Relaxed structures from a DFT study of one Au atom on free-standing pristine monolayer h-BN, at 4% biaxial tension

They can include metastable forms and reference structures, such as a clean host or a free molecule. Learned potentials proposed many of the starting structures, and made any amorphous part.

A slab (AuB36N36, net moment 1 μB), relaxed in r2SCAN+rVV10:
73
Lattice="15.5963 0 0 -7.7981 13.5068 0 0 0 14" pbc="T T F"
N 1.3 0.751 5.782
N 3.899 0.75 5.781
N 6.497 0.75 5.781
N 9.096 0.75 5.782
N 11.695 0.751 5.782
N 14.296 0.764 5.782
B 0.004 1.508 5.784
B 2.6 1.501 5.783
B 5.198 1.501 5.782
B 7.796 1.501 5.782
B 10.395 1.501 5.783
B 12.991 1.508 5.784
N 0.001 3.005 5.781
N 2.599 3.002 5.782
N 5.198 3.001 5.782
N 7.797 3.001 5.782
N 10.396 3.002 5.782
N 12.994 3.005 5.781
B -1.301 3.754 5.782
B 1.3 3.754 5.782
B 3.899 3.752 5.782
B 6.497 3.752 5.782
B 9.096 3.752 5.782
B 11.694 3.754 5.782
N -1.301 5.253 5.782
N 1.299 5.253 5.782
N 3.898 5.252 5.781
N 6.497 5.252 5.782
N 9.097 5.252 5.782
N 11.696 5.253 5.782
B -2.601 6.003 5.782
B -0.001 6.003 5.782
B 2.599 6.003 5.782
B 5.198 6.002 5.782
B 7.797 6.002 5.782
B 10.396 6.003 5.782
N -2.6 7.503 5.782
N -0.001 7.503 5.781
N 2.598 7.503 5.781
N 5.197 7.502 5.781
N 7.797 7.502 5.781
N 10.397 7.502 5.781
B -3.9 8.253 5.781
B -1.301 8.254 5.782
B 1.298 8.253 5.781
B 3.897 8.251 5.78
B 6.497 8.252 5.782
B 9.098 8.251 5.781
N -3.899 9.754 5.781
N -1.301 9.754 5.781
N 1.298 9.754 5.781
N 3.896 9.751 5.779
N 6.497 9.753 5.781
N 9.099 9.751 5.779
B -5.198 10.504 5.78
B -2.6 10.505 5.781
B -0.002 10.505 5.781
B 2.596 10.504 5.78
B 5.194 10.497 5.782
B 7.801 10.498 5.782
N -5.196 12.005 5.779
N -2.599 12.006 5.781
N -0.002 12.006 5.781
N 2.594 12.005 5.779
N 5.185 11.998 5.779
N 7.809 11.998 5.779
B -6.491 12.756 5.782
B -3.897 12.756 5.781
B -1.301 12.756 5.781
B 1.296 12.756 5.781
B 3.89 12.756 5.782
B 6.498 12.755 5.86
Au 6.485 12.794 8.221

A slab (AuB36N36, net moment 1 μB), relaxed in r2SCAN+rVV10:
73
Lattice="15.5963 0 0 -7.7981 13.5068 0 0 0 14" pbc="T T F"
N 1.289 0.756 5.831
N 3.895 0.756 5.817
N 6.49 0.756 5.818
N 9.088 0.756 5.819
N 11.685 0.756 5.818
N 14.281 0.756 5.816
B -0.032 1.519 5.841
B 2.611 1.518 5.841
B 5.195 1.508 5.819
B 7.789 1.507 5.82
B 10.386 1.507 5.82
B 12.981 1.508 5.82
N -0.014 3.011 5.816
N 2.593 3.011 5.816
N 5.191 3.008 5.819
N 7.789 3.007 5.819
N 10.387 3.007 5.82
N 12.985 3.008 5.82
B -1.314 3.761 5.82
B 1.29 3.76 5.82
B 3.893 3.761 5.819
B 6.49 3.758 5.82
B 9.088 3.757 5.82
B 11.685 3.758 5.821
N -1.311 5.259 5.818
N 1.29 5.258 5.819
N 3.89 5.259 5.818
N 6.489 5.258 5.819
N 9.088 5.258 5.82
N 11.686 5.258 5.82
B -2.611 6.009 5.82
B -0.011 6.009 5.819
B 2.59 6.009 5.819
B 5.19 6.009 5.82
B 7.789 6.008 5.82
B 10.387 6.008 5.82
N -2.61 7.509 5.819
N -0.01 7.509 5.819
N 2.589 7.509 5.819
N 5.189 7.509 5.819
N 7.788 7.508 5.819
N 10.387 7.508 5.819
B -3.909 8.258 5.82
B -1.31 8.259 5.82
B 1.29 8.259 5.82
B 3.889 8.259 5.82
B 6.488 8.258 5.82
B 9.088 8.257 5.82
N -3.908 9.758 5.818
N -1.31 9.76 5.819
N 1.29 9.76 5.819
N 3.889 9.76 5.819
N 6.488 9.758 5.818
N 9.088 9.758 5.819
B -5.207 10.504 5.819
B -2.609 10.509 5.82
B -0.01 10.51 5.82
B 2.589 10.51 5.82
B 5.188 10.509 5.819
B 7.787 10.504 5.819
N -5.206 12.006 5.817
N -2.609 12.011 5.819
N -0.01 12.011 5.819
N 2.589 12.011 5.819
N 5.189 12.011 5.818
N 7.786 12.006 5.816
B -6.509 12.736 5.841
B -3.906 12.76 5.82
B -1.309 12.762 5.82
B 1.29 12.762 5.82
B 3.888 12.762 5.819
B 6.486 12.76 5.82
Au 1.278 0.762 8.184

A slab (AuB36N36, net moment 1 μB), relaxed in r2SCAN+rVV10:
73
Lattice="15.5963 0 0 -7.7981 13.5068 0 0 0 14" pbc="T T F"
N 1.554 0.767 6.031
N 4.034 0.758 6.036
B 2.789 1.535 6.034
N -5.004 11.976 6.032
B -3.763 12.748 6.034
B 1.225 12.751 6.049
N 6.534 0.756 6.07
N 9.035 0.752 6.053
B 5.282 1.525 6.071
B 7.79 1.523 6.077
B 10.293 1.516 6.141
N 2.703 3.031 6.098
N 5.261 3.033 6.104
N 7.812 3.03 6.119
B 3.978 3.79 6.119
B 6.538 3.791 6.133
N -3.825 9.715 6.123
N -1.267 9.711 6.12
N 1.291 9.716 6.132
B -5.097 10.477 6.117
B -2.542 10.472 6.1
B 0.004 10.473 6.101
N -2.518 11.981 6.068
N -0.017 11.979 6.062
N 2.472 11.976 6.092
B -6.245 12.714 6.117
B -1.268 12.75 6.065
N 10.373 3.017 6.194
B 1.392 3.767 6.167
B 9.101 3.782 6.162
N 1.354 5.247 6.18
N 11.719 5.234 6.227
N 3.954 5.285 6.16
N 6.535 5.295 6.176
N 9.116 5.28 6.185
B -2.568 5.956 6.233
B 0.032 5.957 6.207
B 2.646 6.009 6.17
B 5.245 6.046 6.191
B 7.826 6.047 6.197
B 10.426 6.001 6.196
N -2.557 7.457 6.186
N 0.024 7.457 6.175
N 2.623 7.497 6.176
N 5.232 7.548 6.239
N 10.443 7.493 6.184
N 7.829 7.55 6.233
B -3.847 8.219 6.165
B -1.269 8.208 6.162
B 1.313 8.218 6.161
B 3.913 8.257 6.213
B 9.151 8.262 6.202
N 9.183 9.746 6.194
B 2.557 10.477 6.164
N 11.505 0.742 6.296
B 0.374 1.559 6.328
N 0.105 2.989 6.269
B 11.694 3.74 6.288
N -1.268 5.186 6.265
B 6.529 8.324 6.292
N 3.877 9.746 6.253
B 7.916 10.557 6.348
B -1.283 3.678 6.371
N 6.516 9.842 6.414
N 8.152 11.986 6.361
B 3.654 12.752 6.357
N 12.968 2.963 6.489
B 5.137 10.505 6.491
N 4.828 11.956 6.814
B 12.64 1.525 6.892
Au 7.275 13.466 7.461
B 5.414 12.885 7.671
N 13.206 0.751 7.969

A slab (AuB36N36, net moment 1 μB), relaxed in r2SCAN+rVV10:
73
Lattice="15.5963 0 0 -7.7981 13.5068 0 0 0 14" pbc="T T F"
N 1.302 0.756 0.004
N 3.9 0.752 0.007
N 6.498 0.751 0.007
N 9.096 0.751 0.007
N 11.694 0.752 0.007
N 14.292 0.756 0.004
B -0.001 1.504 0.008
B 2.603 1.506 0.007
B 5.199 1.502 0.008
B 7.797 1.502 0.008
B 10.394 1.502 0.008
B 12.991 1.506 0.007
N -0.001 3.002 0.006
N 2.599 3.004 0.006
N 5.198 3.002 0.007
N 7.797 3.002 0.007
N 10.396 3.002 0.007
N 12.994 3.004 0.006
B -1.302 3.753 0.007
B 1.299 3.753 0.007
B 3.899 3.753 0.007
B 6.498 3.752 0.008
B 9.096 3.752 0.008
B 11.695 3.753 0.007
N -1.301 5.253 0.007
N 1.299 5.253 0.007
N 3.898 5.253 0.007
N 6.497 5.252 0.007
N 9.097 5.252 0.007
N 11.696 5.253 0.007
B -2.601 6.003 0.007
B -0.001 6.004 0.007
B 2.598 6.003 0.007
B 5.197 6.002 0.007
B 7.797 6.001 0.008
B 10.396 6.002 0.007
N -2.601 7.504 0.007
N -0.001 7.504 0.007
N 2.598 7.504 0.007
N 5.197 7.502 0.006
N 7.797 7.502 0.007
N 10.397 7.502 0.006
B 6.496 8.249 0.007
B 9.098 8.249 0.007
B -3.9 8.253 0.007
B -1.301 8.255 0.007
B 1.298 8.255 0.007
B 3.898 8.253 0.007
N 6.495 9.75 0.004
N 9.099 9.75 0.004
N -3.9 9.755 0.006
N -1.301 9.755 0.007
N 1.298 9.755 0.007
N 3.898 9.755 0.006
B -5.197 10.504 0.008
B -2.599 10.506 0.007
B -0.001 10.506 0.007
B 2.597 10.506 0.007
B 5.195 10.504 0.008
B 7.797 10.48 0.028
N -5.194 12.007 0.004
N -2.598 12.007 0.006
N -0.001 12.007 0.007
N 2.596 12.007 0.006
N 5.192 12.007 0.004
N 7.797 12.006 0.018
B -6.478 12.77 0.029
B -3.894 12.759 0.007
B -1.299 12.758 0.007
B 1.297 12.758 0.007
B 3.892 12.759 0.007
B 6.475 12.77 0.028
Au 7.802 12.01 2.369

A slab (AuB36N36, net moment 1 μB), relaxed in r2SCAN+rVV10:
73
Lattice="15.5963 0 0 -7.7981 13.5068 0 0 0 14" pbc="T T F"
N 1.32 0.757 5.819
N 3.916 0.757 5.821
N 6.513 0.756 5.822
N 9.11 0.757 5.822
N 11.706 0.757 5.819
N 14.311 0.756 5.831
B 0.036 1.519 5.844
B 2.62 1.508 5.822
B 5.215 1.507 5.822
B 7.811 1.507 5.823
B 10.406 1.508 5.823
B 12.989 1.52 5.843
N 0.018 3.012 5.819
N 2.616 3.009 5.822
N 5.214 3.008 5.822
N 7.812 3.008 5.823
N 10.41 3.009 5.823
N 13.008 3.012 5.819
B -1.285 3.761 5.823
B 1.318 3.762 5.822
B 3.915 3.759 5.823
B 6.513 3.758 5.823
B 9.11 3.759 5.824
B 11.707 3.762 5.823
N -1.285 5.259 5.821
N 1.315 5.26 5.821
N 3.914 5.259 5.822
N 6.513 5.259 5.823
N 9.111 5.259 5.823
N 11.71 5.26 5.822
B -2.586 6.01 5.823
B 0.015 6.01 5.822
B 2.615 6.01 5.822
B 5.214 6.009 5.823
B 7.812 6.009 5.823
B 10.411 6.01 5.823
N -2.585 7.51 5.822
N 0.014 7.51 5.822
N 2.614 7.51 5.822
N 5.213 7.509 5.822
N 7.812 7.509 5.823
N 10.412 7.51 5.823
B -3.885 8.26 5.823
B -1.285 8.26 5.823
B 1.314 8.26 5.823
B 3.913 8.259 5.823
B 6.513 8.258 5.823
B 9.112 8.259 5.823
N -3.885 9.761 5.822
N -1.285 9.761 5.823
N 1.314 9.761 5.822
N 3.913 9.759 5.821
N 6.513 9.758 5.822
N 9.113 9.759 5.822
B -5.184 10.51 5.823
B -2.585 10.511 5.823
B 0.014 10.511 5.823
B 2.613 10.51 5.823
B 5.212 10.505 5.822
B 7.814 10.505 5.822
N -5.184 12.012 5.821
N -2.585 12.012 5.822
N 0.014 12.012 5.822
N 2.614 12.012 5.822
N 5.211 12.007 5.819
N 7.815 12.007 5.819
B 6.513 12.737 5.843
B -6.481 12.761 5.823
B -3.884 12.763 5.822
B -1.285 12.763 5.823
B 1.313 12.763 5.823
B 3.911 12.761 5.823
Au 14.33 0.762 8.181

A slab (AuB36N36, net moment 1 μB), relaxed in r2SCAN+rVV10:
73
Lattice="15.5963 0 0 -7.7981 13.5068 0 0 0 14" pbc="T T F"
Au 14.307 0.734 5.817
N 1.307 0.733 8.182
N 3.902 0.733 8.18
N 6.499 0.733 8.179
N 9.097 0.733 8.18
N 11.692 0.733 8.182
N 14.297 0.733 8.168
B 0.023 1.496 8.157
B 2.606 1.485 8.179
B 5.201 1.484 8.178
B 7.798 1.484 8.179
B 10.393 1.485 8.179
B 12.976 1.496 8.158
N 0.004 2.989 8.182
N 2.602 2.985 8.179
N 5.2 2.984 8.179
N 7.798 2.984 8.179
N 10.396 2.985 8.18
N 12.994 2.989 8.183
B -1.299 3.738 8.179
B 1.305 3.739 8.179
B 3.902 3.735 8.178
B 6.499 3.735 8.179
B 9.097 3.735 8.179
B 11.694 3.739 8.18
N -1.299 5.235 8.18
N 1.302 5.237 8.18
N 3.901 5.235 8.179
N 6.5 5.235 8.179
N 9.098 5.235 8.18
N 11.697 5.237 8.181
B -2.599 5.986 8.179
B 0.002 5.986 8.179
B 2.602 5.986 8.178
B 5.2 5.985 8.178
B 7.799 5.985 8.179
B 10.397 5.986 8.179
N -2.598 7.486 8.18
N 0.001 7.486 8.179
N 2.601 7.486 8.179
N 5.2 7.485 8.179
N 7.799 7.485 8.179
N 10.398 7.486 8.18
B -3.898 8.236 8.179
B -1.299 8.237 8.179
B 1.301 8.236 8.178
B 3.9 8.235 8.178
B 6.499 8.234 8.178
B 9.099 8.235 8.179
N -3.898 9.737 8.179
N -1.299 9.737 8.179
N 1.301 9.737 8.179
N 3.899 9.735 8.179
N 6.499 9.735 8.179
N 9.1 9.735 8.18
B -5.197 10.486 8.179
B -2.598 10.488 8.178
B 0.001 10.488 8.178
B 2.6 10.486 8.178
B 5.198 10.482 8.178
B 7.801 10.482 8.179
N -5.198 11.988 8.18
N -2.598 11.988 8.179
N 0.001 11.988 8.179
N 2.6 11.988 8.179
N 5.197 11.983 8.181
N 7.802 11.983 8.182
B -6.495 12.737 8.178
B -3.897 12.739 8.178
B -1.299 12.739 8.178
B 1.3 12.739 8.178
B 3.897 12.737 8.178
B 6.499 12.713 8.157

A slab (AuB36N36, net moment 1 μB), relaxed in r2SCAN+rVV10:
73
Lattice="15.5963 0 0 -7.7981 13.5068 0 0 0 14" pbc="T T F"
Au 1.25 0.726 5.818
N 1.263 0.731 8.168
N 3.868 0.731 8.182
N 6.464 0.731 8.18
N 9.061 0.731 8.179
N 11.658 0.731 8.18
N 14.254 0.731 8.182
B -0.059 1.494 8.157
B 2.584 1.494 8.158
B 5.168 1.483 8.179
B 7.763 1.482 8.178
B 10.359 1.482 8.178
B 12.954 1.483 8.179
N -0.041 2.986 8.182
N 2.566 2.986 8.182
N 5.164 2.983 8.179
N 7.762 2.982 8.179
N 10.36 2.982 8.179
N 12.958 2.983 8.179
B -1.341 3.736 8.179
B 1.263 3.735 8.178
B 3.867 3.736 8.179
B 6.463 3.733 8.178
B 9.061 3.732 8.178
B 11.658 3.733 8.178
N -1.338 5.234 8.18
N 1.263 5.233 8.18
N 3.863 5.234 8.18
N 6.462 5.233 8.179
N 9.061 5.233 8.178
N 11.66 5.233 8.179
B -2.638 5.984 8.178
B -0.038 5.984 8.178
B 2.563 5.984 8.178
B 5.163 5.984 8.178
B 7.762 5.983 8.178
B 10.36 5.983 8.178
N -2.637 7.484 8.179
N -0.037 7.484 8.179
N 2.562 7.484 8.179
N 5.162 7.484 8.179
N 7.761 7.483 8.179
N 10.361 7.483 8.179
B -3.936 8.233 8.178
B -1.337 8.234 8.178
B 1.263 8.234 8.178
B 3.862 8.234 8.178
B 6.461 8.233 8.178
B 9.061 8.232 8.178
N -3.935 9.733 8.18
N -1.337 9.735 8.179
N 1.263 9.735 8.179
N 3.862 9.735 8.179
N 6.461 9.733 8.18
N 9.061 9.733 8.179
B -5.234 10.479 8.179
B -2.636 10.484 8.179
B -0.037 10.485 8.178
B 2.562 10.485 8.178
B 5.161 10.484 8.179
B 7.76 10.479 8.179
N -5.233 11.981 8.182
N -2.636 11.986 8.18
N -0.037 11.986 8.179
N 2.562 11.986 8.179
N 5.162 11.986 8.18
N 7.759 11.981 8.182
B -6.535 12.711 8.157
B -3.933 12.735 8.178
B -1.336 12.737 8.178
B 1.263 12.737 8.178
B 3.861 12.737 8.179
B 6.459 12.735 8.178
